Relaxed structures: P-3m1 MgBr2(0001) on R-3m AgScO2(01-12)

7 cells of MgBr2(0001) on 4 of AgScO2(01-12), with [1-100] along [2-1-10]; the film is strained by −3.4% and −3.5% in the plane and +2.7% along its normal. The learned potential PET-MAD placed the film on the substrate, for up to three pairs of terminations. DFT then relaxed up to 6 Å on each side of the interface, with the rest of the substrate held and the rest of the film rigid, and the same atoms of each slab alone.

The interface (28 Ag, 42 Br, 21 Mg, 56 O and 28 Sc atoms), relaxed in r2SCAN+rVV10:
175
Lattice="-6.3988 0 0 -3.1994 -12.9208 0 0 0 50.4" pbc="T T F"
O -6.4 -9.298 7.554
O -3.2 -9.298 7.554
O -6.4 -2.837 7.554
O -3.201 -2.837 7.554
Ag -6.4 -11.272 8.134
Ag -3.2 -11.272 8.134
Sc -7.997 -8.239 8.144
Sc -4.798 -8.239 8.144
Ag -6.4 -4.811 8.134
Ag -3.2 -4.811 8.134
Sc -4.798 -1.779 8.144
Sc -1.598 -1.779 8.144
O -6.399 -6.842 8.579
O -3.199 -6.842 8.579
O -6.399 -0.381 8.579
O -3.199 -0.381 8.579
O -7.998 -8.452 10.158
O -4.799 -8.452 10.158
O -4.799 -1.992 10.158
O -1.599 -1.992 10.158
Ag -7.997 -10.435 10.74
Ag -4.798 -10.435 10.74
Sc -6.399 -7.164 10.663
Sc -3.2 -7.164 10.663
Ag -4.798 -3.974 10.74
Ag -1.599 -3.974 10.74
Sc -6.399 -0.703 10.663
Sc -3.2 -0.703 10.663
O -7.997 -12.421 11.275
O -4.798 -12.421 11.275
O -4.798 -5.961 11.275
O -1.599 -5.961 11.275
O -6.399 -7.649 12.734
O -3.199 -7.649 12.734
O -6.399 -1.188 12.734
O -3.199 -1.188 12.734
Sc -7.998 -12.86 13.325
Sc -4.799 -12.86 13.325
Ag -6.399 -9.629 13.325
Ag -3.199 -9.629 13.325
Sc -4.799 -6.399 13.325
Sc -1.6 -6.399 13.325
Ag -6.399 -3.169 13.325
Ag -3.199 -3.169 13.325
O -6.399 -11.61 13.916
O -3.199 -11.61 13.916
O -6.399 -5.149 13.916
O -3.199 -5.149 13.916
O -7.998 -6.857 15.389
O -4.799 -6.857 15.389
O -4.799 -0.396 15.389
O -1.6 -0.396 15.389
Sc -6.399 -12.067 15.98
Sc -3.199 -12.067 15.98
Ag -7.999 -8.837 15.98
Ag -4.799 -8.837 15.98
Sc -6.399 -5.607 15.98
Sc -3.199 -5.607 15.98
Ag -4.799 -2.377 15.98
Ag -1.6 -2.377 15.98
O -7.998 -10.818 16.571
O -4.799 -10.818 16.571
O -4.799 -4.357 16.571
O -1.6 -4.357 16.571
O -6.399 -12.525 18.044
O -3.199 -12.525 18.044
O -6.399 -6.064 18.044
O -3.199 -6.064 18.044
Sc -7.998 -11.275 18.635
Sc -4.799 -11.275 18.635
Ag -6.399 -8.045 18.635
Ag -3.199 -8.045 18.635
Sc -4.799 -4.815 18.635
Sc -1.6 -4.815 18.635
Ag -6.399 -1.584 18.635
Ag -3.199 -1.584 18.635
O -6.399 -10.025 19.226
O -3.199 -10.025 19.226
O -6.399 -3.565 19.226
O -3.199 -3.565 19.226
O -7.999 -11.73 20.687
O -4.8 -11.726 20.686
O -4.8 -5.266 20.687
O -1.601 -5.267 20.687
Ag -8 -7.253 21.233
Ag -4.8 -7.25 21.229
Ag -4.8 -0.794 21.236
Ag -1.601 -0.789 21.228
Sc -6.402 -10.519 21.294
Sc -3.198 -10.52 21.294
Sc -6.4 -4.058 21.295
Sc -3.2 -4.058 21.295
O -8 -9.235 21.805
O -4.8 -9.233 21.796
O -4.801 -2.778 21.807
O -1.601 -2.769 21.799
O -6.397 -10.844 23.379
O -3.205 -10.844 23.379
O -6.41 -4.384 23.38
O -3.192 -4.384 23.38
Ag -6.403 -12.865 23.792
Ag -3.201 -12.866 23.794
Sc -8.001 -9.459 23.827
Sc -4.801 -9.453 23.804
Ag -6.399 -6.406 23.792
Ag -3.205 -6.406 23.793
Sc -4.801 -3.01 23.825
Sc -1.602 -2.981 23.812
O -6.402 -8.373 24.363
O -3.201 -8.373 24.366
O -6.391 -1.913 24.366
O -3.213 -1.911 24.364
Br -4.821 -11.68 26.98
Br -8.017 -9.863 27.02
Br -1.625 -6.153 27.007
Br -4.819 -4.303 26.973
Br -4.823 -0.606 27.032
Br -4.823 -7.985 27.083
Br -1.619 -2.482 27.075
Mg -9.091 -11.71 28.567
Mg -5.876 -9.838 28.582
Mg -2.7 -7.989 28.566
Mg -5.907 -6.16 28.573
Mg -2.684 -4.316 28.581
Mg -5.88 -2.453 28.567
Mg -2.71 -0.609 28.558
Br -6.95 -11.685 30.114
Br -3.745 -9.857 30.116
Br -6.979 -8.004 30.122
Br -3.764 -6.138 30.117
Br -6.941 -4.312 30.117
Br -3.765 -2.465 30.117
Br -0.576 -0.613 30.11
Br -4.832 -11.688 33.411
Br -8.031 -9.842 33.411
Br -4.832 -7.996 33.411
Br -1.632 -6.15 33.411
Br -4.832 -4.304 33.411
Br -1.632 -2.458 33.411
Br -4.832 -0.613 33.411
Mg -9.098 -11.687 34.955
Mg -5.898 -9.841 34.955
Mg -2.699 -7.996 34.955
Mg -5.898 -6.15 34.955
Mg -2.699 -4.304 34.955
Mg -5.898 -2.458 34.955
Mg -2.699 -0.612 34.955
Br -6.965 -11.688 36.497
Br -3.766 -9.842 36.497
Br -6.965 -7.996 36.497
Br -3.766 -6.151 36.497
Br -6.965 -4.305 36.497
Br -3.766 -2.459 36.497
Br -0.566 -0.613 36.497
Br -4.832 -11.692 39.806
Br -8.031 -9.846 39.806
Br -4.832 -8.001 39.806
Br -1.632 -6.155 39.806
Br -4.832 -4.309 39.806
Br -1.632 -2.463 39.806
Br -4.832 -0.617 39.806
Mg -9.1 -11.692 41.35
Mg -5.901 -9.846 41.35
Mg -2.702 -8.001 41.35
Mg -5.901 -6.155 41.35
Mg -2.702 -4.309 41.35
Mg -5.901 -2.463 41.35
Mg -2.702 -0.617 41.35
Br -6.965 -11.693 42.901
Br -3.766 -9.847 42.901
Br -6.965 -8.001 42.901
Br -3.766 -6.155 42.901
Br -6.965 -4.309 42.901
Br -3.766 -2.463 42.901
Br -0.567 -0.618 42.901

The strained slab of P-3m1 MgBr2(0001) alone (42 Br and 21 Mg atoms), relaxed in r2SCAN+rVV10:
63
Lattice="-6.3988 0 0 -3.1994 -12.9208 0 0 0 30.24" pbc="T T F"
Br -4.846 -11.691 7.179
Br -8.045 -9.845 7.179
Br -4.846 -7.999 7.179
Br -1.646 -6.153 7.179
Br -4.846 -4.307 7.179
Br -1.646 -2.461 7.179
Br -4.846 -0.616 7.179
Mg -9.112 -11.689 8.73
Mg -5.913 -9.843 8.73
Mg -2.714 -7.997 8.73
Mg -5.913 -6.151 8.73
Mg -2.714 -4.305 8.73
Mg -5.913 -2.459 8.73
Mg -2.714 -0.614 8.73
Br -6.979 -11.691 10.271
Br -3.779 -9.845 10.271
Br -6.979 -7.999 10.271
Br -3.779 -6.153 10.271
Br -6.979 -4.308 10.271
Br -3.779 -2.462 10.271
Br -0.58 -0.616 10.271
Br -4.844 -11.69 13.571
Br -8.044 -9.844 13.571
Br -4.844 -7.998 13.571
Br -1.645 -6.153 13.571
Br -4.844 -4.307 13.571
Br -1.645 -2.461 13.571
Br -4.844 -0.615 13.571
Mg -9.11 -11.69 15.115
Mg -5.911 -9.844 15.115
Mg -2.712 -7.998 15.115
Mg -5.911 -6.152 15.115
Mg -2.712 -4.306 15.115
Mg -5.911 -2.461 15.115
Mg -2.712 -0.615 15.115
Br -6.978 -11.69 16.658
Br -3.778 -9.845 16.658
Br -6.978 -7.999 16.658
Br -3.778 -6.153 16.658
Br -6.978 -4.307 16.658
Br -3.778 -2.461 16.658
Br -0.579 -0.615 16.658
Br -4.844 -11.695 19.967
Br -8.044 -9.849 19.967
Br -4.844 -8.003 19.967
Br -1.645 -6.157 19.967
Br -4.844 -4.311 19.967
Br -1.645 -2.465 19.967
Br -4.844 -0.62 19.967
Mg -9.113 -11.695 21.51
Mg -5.913 -9.849 21.51
Mg -2.714 -8.003 21.51
Mg -5.913 -6.157 21.51
Mg -2.714 -4.311 21.51
Mg -5.913 -2.465 21.51
Mg -2.714 -0.62 21.51
Br -6.978 -11.695 23.061
Br -3.779 -9.849 23.061
Br -6.978 -8.003 23.061
Br -3.778 -6.157 23.061
Br -6.978 -4.312 23.061
Br -3.779 -2.466 23.061
Br -0.579 -0.62 23.061
